Relaxed structures from a DFT study of interstitial H at the Si core of the Frank partial of vacancy type in SiC (P63mc)

They can include metastable forms and reference structures, such as a clean host or a free molecule. Learned potentials proposed many of the starting structures, and made any amorphous part.

The defect in the dipole's cell (C360HSi360, charge -2, net moment 1 μB), relaxed in r2SCAN:
721
Lattice="15.9459 -19.0004 0.0069 16.0182 19.0004 0.1043 0 0 12.3107" pbc="T T T"
Si 21.268 -10.882 0.047
C 15.939 -9.071 0.033
Si 19.476 -8.43 0.048
C 14.197 -6.486 0.047
C 21.255 -8.996 0.053
Si 24.8 -8.033 0.07
C 19.483 -6.545 0.064
C 24.802 -6.166 0.071
Si 15.984 -5.927 0.061
Si 21.239 -5.857 0.069
C 16.03 -4.058 0.088
C 21.255 -3.996 0.08
C 10.708 -3.709 0.063
Si 17.797 -3.433 0.088
Si 12.548 -3.336 0.092
Si 22.996 -3.302 0.076
C 17.867 -1.564 0.108
C 23.159 -1.417 0.08
Si 16.131 -0.933 0.127
Si 21.358 -0.894 0.095
C 16.108 0.931 0.144
C 21.268 0.93 0.112
H 23.297 0.974 0.123
Si 19.541 1.545 0.118
C 8.985 2.865 0.117
C 14.288 3.411 0.143
C 19.49 3.419 0.111
Si 10.731 3.748 0.145
Si 21.261 3.955 0.1
Si 16.031 4.055 0.125
C 10.688 5.607 0.111
Si 7.12 5.749 0.067
C 21.282 5.832 0.093
C 16.009 5.931 0.107
Si 12.459 6.378 0.11
Si 17.775 6.566 0.098
C 7.13 7.655 0.067
C 12.469 8.256 0.094
C 17.769 8.461 0.086
Si 10.662 8.687 0.088
Si 15.994 9.077 0.088
C 10.665 10.567 0.073
C 12.686 -1.51 0.166
Si 10.977 -0.869 0.222
Si 14.38 1.551 0.177
C 11.035 0.919 0.278
Si 9.218 1.023 0.39
Si 6.353 0.228 1.228
C 7.998 -3.321 1.411
Si 4.457 -2.308 1.431
C 4.494 -0.359 1.359
C 16.791 -16.753 1.493
C 18.624 -14.2 1.53
C 13.246 -14.031 1.524
Si 15.039 -13.486 1.53
C 9.735 -11.1 1.532
Si 13.291 -10.82 1.548
C 7.947 -8.392 1.511
Si 11.516 -8.149 1.546
C 6.166 -5.679 1.485
Si 7.971 -5.229 1.469
C 2.631 -2.904 1.463
Si 0.794 0.323 1.457
C 6.35 2.285 1.484
Si 2.667 2.877 1.484
Si 20.41 -13.517 1.553
C 15.05 -11.566 1.551
C 20.406 -11.588 1.577
Si 18.612 -10.994 1.566
C 18.601 -9.095 1.581
C 13.27 -8.927 1.56
C 23.927 -8.745 1.607
Si 16.833 -8.454 1.578
Si 22.121 -8.301 1.597
C 16.846 -6.566 1.597
C 22.119 -6.436 1.607
C 11.52 -6.265 1.559
Si 18.613 -5.932 1.605
Si 13.34 -5.831 1.588
Si 23.867 -5.702 1.61
C 18.647 -4.062 1.623
C 13.396 -3.982 1.627
C 23.844 -3.888 1.615
Si 15.183 -3.416 1.631
Si 20.401 -3.395 1.622
Si 9.817 -3.013 1.605
Si 25.49 -2.956 1.614
C 29.116 -2.933 1.606
C 20.488 -1.54 1.635
Si 24.227 -1.071 1.617
Si 18.731 -0.931 1.646
C 30.91 -0.306 1.589
C 25.344 0.448 1.623
Si 27.228 0.522 1.619
C 27.391 2.529 1.616
Si 29.2 3.028 1.614
Si 8.037 3.309 1.631
C 22.105 3.341 1.643
Si 23.895 3.771 1.627
Si 18.645 4.048 1.65
C 8.031 5.219 1.618
C 23.941 5.633 1.62
C 18.642 5.928 1.637
Si 25.759 5.997 1.63
Si 9.778 6.101 1.642
Si 15.127 6.537 1.644
Si 20.424 6.491 1.63
C 9.799 7.984 1.628
Si 7.985 8.379 1.608
C 15.124 8.424 1.63
C 20.42 8.382 1.621
Si 23.996 8.713 1.623
Si 13.331 8.945 1.63
Si 18.66 9.07 1.622
C 13.32 10.844 1.616
C 18.644 10.972 1.611
Si 11.511 11.308 1.612
Si 22.204 11.408 1.609
Si 16.861 11.631 1.612
C 11.496 13.221 1.606
C 16.844 13.554 1.6
Si 13.218 14.094 1.604
Si 18.64 14.171 1.59
Si 14.975 16.756 1.589
C 15.271 -1.553 1.667
Si 13.547 -0.914 1.701
C 13.556 0.927 1.728
C 18.675 0.929 1.657
Si 22.163 1.474 1.741
Si 16.949 1.56 1.674
C 11.674 3.323 1.694
C 16.89 3.439 1.663
Si 13.407 3.991 1.678
C 13.37 5.843 1.652
C 9.947 -1.18 1.791
Si 11.821 1.507 1.79
C 8.76 -0.071 2.04
C 7.281 -0.564 2.611
Si 7.18 -2.514 2.905
Si 3.567 0.304 2.934
C 14.055 -16.691 3.045
Si 15.878 -16.099 3.04
Si 8.848 -7.855 3.05
C 8.833 -5.953 3.026
Si 5.314 -4.952 3.017
C 5.347 -3.006 2.979
C 1.725 -0.326 2.982
C 3.591 2.237 3.013
Si 5.405 2.908 3.033
C 15.922 -14.171 3.064
Si 17.717 -13.555 3.073
Si 12.387 -13.298 3.067
C 17.723 -11.635 3.099
C 12.391 -11.38 3.082
Si 15.947 -10.967 3.095
Si 21.268 -10.882 3.125
Si 10.639 -10.574 3.074
C 15.939 -9.072 3.111
C 21.255 -8.996 3.131
C 10.603 -8.678 3.079
Si 14.181 -8.364 3.105
Si 19.476 -8.431 3.126
Si 24.8 -8.033 3.148
C 14.197 -6.486 3.125
C 19.482 -6.546 3.142
C 24.802 -6.166 3.149
Si 15.984 -5.927 3.139
Si 21.239 -5.858 3.147
Si 10.661 -5.574 3.097
C 10.708 -3.709 3.141
Si 28.163 -2.324 3.146
C 28.097 -0.271 3.148
Si 29.971 0.353 3.137
Si 24.418 1.261 3.116
C 5.387 4.872 3.084
Si 7.12 5.748 3.145
C 7.13 7.655 3.144
C 21.306 10.84 3.149
Si 19.541 11.581 3.147
C 14.149 13.495 3.144
C 19.53 13.503 3.131
Si 15.93 14.188 3.138
C 15.908 16.116 3.126
Si 17.729 16.749 3.107
Si 26.52 -5.25 3.152
C 16.029 -4.058 3.165
C 21.253 -3.998 3.158
Si 17.796 -3.434 3.165
Si 12.548 -3.336 3.169
Si 22.993 -3.303 3.155
C 26.493 -3.325 3.153
C 17.866 -1.564 3.185
C 12.686 -1.51 3.243
C 23.151 -1.416 3.157
Si 16.13 -0.933 3.204
Si 21.347 -0.9 3.181
C 16.107 0.931 3.219
C 21.205 0.916 3.23
Si 19.507 1.545 3.208
C 8.985 2.865 3.194
C 24.715 3.096 3.161
Si 26.545 3.316 3.16
C 14.287 3.411 3.219
C 19.486 3.42 3.189
Si 10.731 3.748 3.222
Si 21.257 3.966 3.183
Si 16.031 4.055 3.202
C 26.612 5.249 3.166
C 10.688 5.607 3.188
C 21.279 5.839 3.169
C 16.009 5.931 3.184
Si 23.081 6.311 3.163
Si 12.459 6.378 3.187
Si 17.775 6.566 3.175
C 23.08 8.195 3.161
C 12.469 8.256 3.172
C 17.769 8.461 3.163
Si 10.662 8.687 3.165
Si 21.325 8.944 3.159
Si 15.994 9.077 3.165
C 10.665 10.567 3.151
C 15.976 10.981 3.153
Si 14.176 11.556 3.153
Si 10.977 -0.869 3.299
Si 14.38 1.551 3.253
C 11.035 0.919 3.355
Si 9.217 1.023 3.467
Si 6.353 0.228 4.306
C 4.494 -0.359 4.437
Si 7.971 -5.229 4.547
C 7.998 -3.321 4.488
C 2.631 -2.904 4.541
Si 4.457 -2.309 4.508
Si 0.792 0.322 4.535
C 16.791 -16.753 4.571
C 18.623 -14.2 4.608
C 13.242 -14.035 4.602
Si 15.035 -13.488 4.607
Si 20.409 -13.517 4.631
C 15.048 -11.568 4.629
C 9.735 -11.101 4.61
Si 18.611 -10.994 4.644
Si 13.289 -10.822 4.625
C 13.269 -8.928 4.638
C 7.947 -8.392 4.588
Si 11.515 -8.149 4.623
C 11.52 -6.265 4.637
C 6.166 -5.679 4.562
C 6.35 2.285 4.562
Si 2.666 2.877 4.562
C 20.405 -11.588 4.655
C 18.601 -9.096 4.659
C 23.927 -8.746 4.685
Si 16.832 -8.455 4.655
Si 22.121 -8.301 4.675
C 16.845 -6.567 4.675
C 22.119 -6.437 4.684
Si 18.612 -5.933 4.682
Si 13.34 -5.831 4.666
Si 23.867 -5.702 4.688
C 18.644 -4.065 4.701
C 13.396 -3.982 4.704
C 23.843 -3.889 4.692
Si 15.182 -3.416 4.709
Si 20.397 -3.4 4.701
Si 9.817 -3.013 4.683
Si 25.485 -2.949 4.692
C 29.115 -2.933 4.684
C 15.271 -1.553 4.743
C 20.479 -1.548 4.715
Si 24.212 -1.063 4.695
Si 18.725 -0.932 4.725
C 30.907 -0.307 4.668
C 25.279 0.469 4.669
Si 27.178 0.527 4.682
C 18.653 0.927 4.742
C 27.378 2.521 4.693
Si 29.189 3.023 4.691
Si 8.037 3.308 4.708
C 16.886 3.44 4.741
C 22.093 3.35 4.72
Si 23.882 3.776 4.702
Si 18.642 4.05 4.728
C 8.031 5.219 4.696
C 23.937 5.638 4.701
C 13.37 5.843 4.729
C 18.64 5.93 4.715
Si 25.756 5.993 4.706
Si 9.778 6.1 4.72
Si 15.127 6.537 4.721
Si 20.422 6.495 4.708
C 9.8 7.983 4.706
Si 7.985 8.378 4.686
C 15.124 8.424 4.707
C 20.42 8.384 4.699
Si 23.996 8.712 4.701
Si 13.331 8.945 4.707
Si 18.659 9.071 4.7
C 13.32 10.844 4.694
C 18.644 10.973 4.689
Si 11.511 11.308 4.689
Si 22.204 11.408 4.686
Si 16.86 11.631 4.689
C 11.496 13.221 4.684
C 16.844 13.554 4.677
Si 13.217 14.095 4.682
Si 18.64 14.17 4.667
Si 14.974 16.756 4.667
Si 13.546 -0.914 4.778
C 13.555 0.928 4.804
Si 22.185 1.475 4.758
Si 16.936 1.561 4.756
C 11.674 3.323 4.771
Si 13.407 3.991 4.756
C 9.947 -1.18 4.869
Si 11.82 1.508 4.867
C 8.761 -0.071 5.117
C 7.282 -0.564 5.689
Si 7.18 -2.514 5.983
Si 3.567 0.304 6.012
C 14.05 -16.692 6.12
Si 15.875 -16.1 6.117
C 15.92 -14.172 6.141
Si 12.384 -13.3 6.144
Si 8.848 -7.856 6.127
C 8.833 -5.953 6.104
Si 5.314 -4.952 6.095
C 5.347 -3.006 6.056
C 1.725 -0.326 6.059
C 3.591 2.236 6.09
Si 5.405 2.907 6.111
Si 17.716 -13.556 6.15
C 17.722 -11.636 6.177
C 12.39 -11.382 6.16
Si 15.946 -10.968 6.172
Si 21.268 -10.882 6.202
Si 10.639 -10.575 6.151
C 15.938 -9.073 6.188
C 21.255 -8.996 6.209
C 10.603 -8.679 6.157
Si 14.18 -8.365 6.182
Si 19.476 -8.432 6.203
Si 24.8 -8.033 6.226
C 14.196 -6.487 6.203
C 19.482 -6.547 6.219
C 24.801 -6.167 6.227
Si 15.983 -5.928 6.216
Si 21.238 -5.86 6.224
Si 10.661 -5.574 6.175
Si 26.519 -5.249 6.229
C 16.028 -4.059 6.243
C 21.252 -4.002 6.236
C 10.708 -3.709 6.218
Si 17.794 -3.435 6.243
Si 12.548 -3.336 6.247
Si 22.991 -3.304 6.232
C 26.49 -3.326 6.229
Si 28.157 -2.321 6.222
C 23.144 -1.419 6.234
C 28.075 -0.27 6.219
Si 29.96 0.353 6.211
Si 24.437 1.258 6.213
C 24.708 3.097 6.236
Si 26.54 3.313 6.235
C 5.387 4.871 6.162
C 26.609 5.248 6.243
Si 7.12 5.748 6.223
C 21.277 5.842 6.248
Si 23.079 6.313 6.241
C 7.13 7.655 6.222
C 23.079 8.197 6.239
C 12.469 8.256 6.25
C 17.769 8.462 6.241
Si 10.662 8.687 6.243
Si 21.325 8.945 6.237
Si 15.994 9.077 6.243
C 10.665 10.566 6.229
C 21.306 10.841 6.227
C 15.976 10.981 6.231
Si 14.176 11.556 6.23
Si 19.541 11.581 6.225
C 14.15 13.495 6.221
C 19.53 13.503 6.209
Si 15.93 14.188 6.215
C 15.908 16.116 6.203
Si 17.729 16.749 6.184
C 17.862 -1.566 6.263
C 12.687 -1.51 6.321
Si 16.127 -0.933 6.282
Si 21.345 -0.898 6.252
C 16.097 0.931 6.298
C 21.218 0.918 6.272
Si 19.512 1.545 6.275
Si 14.374 1.551 6.332
C 8.986 2.865 6.272
C 14.285 3.412 6.297
C 19.482 3.421 6.266
Si 10.731 3.748 6.3
Si 21.253 3.969 6.256
Si 16.029 4.056 6.28
C 10.689 5.606 6.266
C 16.008 5.931 6.262
Si 12.459 6.378 6.265
Si 17.774 6.567 6.253
Si 10.978 -0.869 6.377
C 11.036 0.919 6.433
Si 9.218 1.023 6.545
Si 6.354 0.228 7.383
C 4.495 -0.359 7.514
C 16.79 -16.753 7.648
C 6.166 -5.679 7.64
Si 7.971 -5.229 7.624
C 7.998 -3.321 7.566
C 2.631 -2.904 7.618
Si 4.457 -2.309 7.586
Si 0.791 0.322 7.611
C 6.35 2.285 7.639
Si 2.666 2.877 7.639
C 18.623 -14.2 7.685
C 13.241 -14.036 7.679
Si 15.035 -13.488 7.684
Si 20.409 -13.517 7.708
C 15.048 -11.568 7.707
C 20.405 -11.588 7.733
C 9.735 -11.101 7.687
Si 18.611 -10.995 7.721
Si 13.289 -10.823 7.702
C 18.601 -9.096 7.737
C 13.269 -8.928 7.715
Si 16.832 -8.455 7.733
C 7.947 -8.392 7.667
Si 11.515 -8.149 7.701
C 11.52 -6.265 7.714
Si 13.34 -5.831 7.744
C 30.906 -0.306 7.741
Si 18.64 14.17 7.745
Si 14.973 16.756 7.743
C 23.927 -8.746 7.762
Si 22.121 -8.301 7.753
C 16.844 -6.567 7.753
C 22.119 -6.437 7.762
Si 18.612 -5.933 7.76
Si 23.867 -5.701 7.765
C 18.644 -4.065 7.778
C 13.396 -3.982 7.782
C 23.843 -3.888 7.769
Si 15.182 -3.416 7.787
Si 20.397 -3.4 7.776
Si 9.817 -3.013 7.761
Si 25.484 -2.947 7.767
C 29.114 -2.933 7.759
C 15.271 -1.553 7.823
C 20.478 -1.549 7.787
Si 24.21 -1.061 7.769
Si 18.724 -0.932 7.8
C 25.275 0.471 7.77
Si 27.174 0.527 7.76
C 18.648 0.927 7.809
Si 22.18 1.475 7.796
Si 16.934 1.561 7.829
C 27.377 2.521 7.769
Si 29.188 3.023 7.767
Si 8.037 3.308 7.786
C 11.674 3.323 7.85
C 16.885 3.44 7.819
C 22.091 3.351 7.791
Si 23.881 3.775 7.778
Si 13.407 3.991 7.834
Si 18.641 4.05 7.804
C 8.031 5.219 7.773
C 23.937 5.638 7.779
C 13.37 5.843 7.807
C 18.64 5.93 7.793
Si 25.756 5.993 7.783
Si 9.779 6.1 7.798
Si 15.127 6.537 7.8
Si 20.422 6.495 7.786
C 9.8 7.983 7.784
Si 7.985 8.378 7.764
C 15.124 8.424 7.785
C 20.419 8.385 7.778
Si 23.996 8.712 7.779
Si 13.331 8.945 7.785
Si 18.659 9.071 7.778
C 13.32 10.844 7.771
C 18.644 10.973 7.766
Si 11.511 11.308 7.767
Si 22.204 11.407 7.764
Si 16.86 11.631 7.767
C 11.496 13.221 7.761
C 16.844 13.554 7.755
Si 13.217 14.095 7.759
C 9.947 -1.18 7.946
Si 13.547 -0.914 7.857
C 13.555 0.928 7.885
Si 11.821 1.508 7.946
C 8.761 -0.071 8.195
C 7.282 -0.564 8.766
C 5.347 -3.006 9.134
Si 7.18 -2.514 9.06
C 1.725 -0.326 9.136
Si 3.567 0.304 9.089
C 14.054 -16.691 9.196
Si 15.878 -16.099 9.193
C 15.922 -14.171 9.218
Si 17.717 -13.555 9.228
Si 12.386 -13.299 9.221
C 12.39 -11.381 9.238
Si 15.947 -10.968 9.249
Si 10.639 -10.574 9.228
C 10.603 -8.678 9.234
Si 8.848 -7.855 9.205
C 8.833 -5.953 9.181
Si 5.314 -4.952 9.172
C 3.591 2.237 9.168
Si 5.405 2.908 9.188
C 5.387 4.872 9.239
C 17.723 -11.636 9.254
Si 21.268 -10.882 9.28
C 15.939 -9.072 9.266
C 21.255 -8.996 9.286
Si 14.181 -8.364 9.259
Si 19.476 -8.431 9.281
Si 24.8 -8.033 9.303
C 14.197 -6.486 9.28
C 19.482 -6.546 9.297
C 24.802 -6.166 9.304
Si 15.984 -5.927 9.294
Si 21.239 -5.858 9.302
Si 10.661 -5.574 9.252
Si 26.52 -5.249 9.305
C 16.029 -4.058 9.321
C 21.252 -3.998 9.313
C 10.708 -3.709 9.296
Si 17.796 -3.434 9.321
Si 12.548 -3.336 9.325
Si 22.992 -3.302 9.308
C 26.492 -3.325 9.304
Si 28.162 -2.324 9.299
C 17.866 -1.564 9.342
C 23.148 -1.415 9.311
Si 21.344 -0.899 9.321
C 28.093 -0.271 9.29
Si 29.969 0.353 9.285
C 21.191 0.916 9.308
Si 24.401 1.26 9.32
Si 19.5 1.546 9.34
C 8.986 2.865 9.35
C 24.712 3.095 9.313
Si 26.542 3.313 9.309
C 19.483 3.421 9.342
Si 21.255 3.968 9.328
C 26.611 5.248 9.321
C 10.688 5.607 9.344
Si 7.12 5.748 9.3
C 21.279 5.84 9.326
C 16.009 5.931 9.34
Si 23.081 6.311 9.32
Si 12.459 6.378 9.343
Si 17.775 6.566 9.332
C 7.13 7.655 9.3
C 23.08 8.195 9.318
C 12.469 8.256 9.327
C 17.769 8.461 9.319
Si 10.662 8.687 9.321
Si 21.325 8.944 9.315
Si 15.994 9.077 9.321
C 10.665 10.567 9.306
C 21.306 10.84 9.305
C 15.976 10.981 9.308
Si 14.176 11.556 9.308
Si 19.541 11.581 9.303
C 14.149 13.495 9.298
C 19.53 13.503 9.287
Si 15.93 14.188 9.292
C 15.908 16.116 9.28
Si 17.729 16.749 9.261
C 12.686 -1.51 9.399
Si 16.13 -0.933 9.361
C 16.106 0.931 9.379
Si 14.379 1.551 9.412
C 14.287 3.411 9.376
Si 10.731 3.748 9.378
Si 16.03 4.056 9.358
Si 10.977 -0.869 9.455
C 11.035 0.919 9.512
Si 9.218 1.023 9.623
Si 6.353 0.228 10.461
C 7.998 -3.321 10.644
C 4.494 -0.359 10.592
C 16.791 -16.753 10.725
C 7.947 -8.392 10.744
C 6.166 -5.679 10.718
Si 7.971 -5.229 10.702
C 2.631 -2.904 10.696
Si 4.457 -2.308 10.664
Si 0.793 0.323 10.688
C 6.35 2.285 10.717
Si 2.667 2.877 10.716
C 18.624 -14.2 10.763
C 13.246 -14.032 10.757
Si 15.038 -13.486 10.761
Si 20.409 -13.517 10.786
C 15.049 -11.566 10.784
C 20.405 -11.588 10.81
C 9.735 -11.1 10.765
Si 18.612 -10.994 10.799
Si 13.291 -10.82 10.778
C 18.601 -9.095 10.814
C 13.27 -8.927 10.792
C 23.927 -8.745 10.84
Si 16.833 -8.454 10.81
Si 22.121 -8.301 10.83
Si 11.515 -8.149 10.778
C 16.845 -6.566 10.83
C 22.119 -6.436 10.84
C 11.52 -6.265 10.792
Si 18.613 -5.932 10.838
Si 13.34 -5.831 10.821
Si 23.867 -5.701 10.842
C 23.844 -3.888 10.846
Si 9.817 -3.013 10.838
Si 25.488 -2.953 10.844
C 29.116 -2.933 10.837
Si 24.221 -1.069 10.847
C 30.909 -0.306 10.819
C 25.334 0.451 10.821
Si 27.222 0.522 10.825
Si 22.157 1.473 10.79
C 27.389 2.528 10.846
Si 29.199 3.028 10.844
Si 7.985 8.379 10.841
C 13.32 10.844 10.849
C 18.644 10.972 10.844
Si 11.511 11.308 10.844
Si 22.204 11.408 10.842
Si 16.861 11.631 10.845
C 11.496 13.221 10.838
C 16.844 13.554 10.832
Si 13.218 14.094 10.837
Si 18.64 14.171 10.823
Si 14.975 16.756 10.82
C 18.647 -4.062 10.856
C 13.396 -3.982 10.86
Si 15.183 -3.416 10.865
Si 20.4 -3.395 10.855
C 15.271 -1.553 10.9
C 20.487 -1.54 10.868
Si 13.547 -0.914 10.934
Si 18.731 -0.931 10.88
C 18.671 0.929 10.896
Si 16.947 1.56 10.913
Si 8.037 3.309 10.864
C 11.674 3.323 10.928
C 22.102 3.342 10.866
C 16.889 3.439 10.897
Si 23.893 3.768 10.852
Si 13.407 3.991 10.912
Si 18.644 4.049 10.883
C 8.031 5.219 10.851
C 23.94 5.632 10.86
C 13.37 5.843 10.885
C 18.641 5.929 10.872
Si 25.758 5.996 10.859
Si 9.778 6.101 10.876
Si 15.127 6.537 10.877
Si 20.423 6.491 10.865
C 9.799 7.984 10.861
C 15.124 8.424 10.863
C 20.42 8.382 10.856
Si 23.996 8.713 10.856
Si 13.331 8.945 10.863
Si 18.66 9.07 10.856
C 9.947 -1.18 11.024
C 13.556 0.927 10.962
Si 11.821 1.507 11.024
C 8.76 -0.071 11.273
C 7.281 -0.564 11.844
Si 7.18 -2.514 12.138
Si 5.314 -4.952 12.25
C 5.347 -3.006 12.212
C 1.726 -0.326 12.214
Si 3.567 0.304 12.167
C 3.591 2.237 12.246
C 14.057 -16.689 12.275
Si 15.88 -16.098 12.272
C 15.923 -14.17 12.297
Si 17.718 -13.555 12.306
Si 12.396 -13.289 12.299
C 17.723 -11.635 12.332
C 12.394 -11.376 12.315
Si 15.947 -10.967 12.327
Si 10.64 -10.573 12.306
C 10.603 -8.678 12.312
Si 14.181 -8.364 12.337
Si 8.848 -7.855 12.282
C 8.833 -5.953 12.259
Si 10.661 -5.574 12.33
Si 5.405 2.908 12.266
C 5.387 4.872 12.317
Si 17.73 16.749 12.339
Si 26.521 -5.25 12.384
C 26.494 -3.325 12.383
Si 28.165 -2.324 12.378
C 28.1 -0.269 12.374
Si 29.974 0.354 12.366
Si 24.721 1.263 12.38
C 24.744 3.096 12.392
Si 26.578 3.35 12.39
C 26.622 5.264 12.398
Si 23.082 6.311 12.396
C 23.08 8.195 12.395
Si 21.325 8.944 12.392
C 21.306 10.841 12.382
C 15.976 10.981 12.386
Si 14.176 11.556 12.386
Si 19.541 11.581 12.38
C 14.15 13.495 12.376
C 19.53 13.503 12.364
Si 15.93 14.188 12.37
C 15.908 16.116 12.358
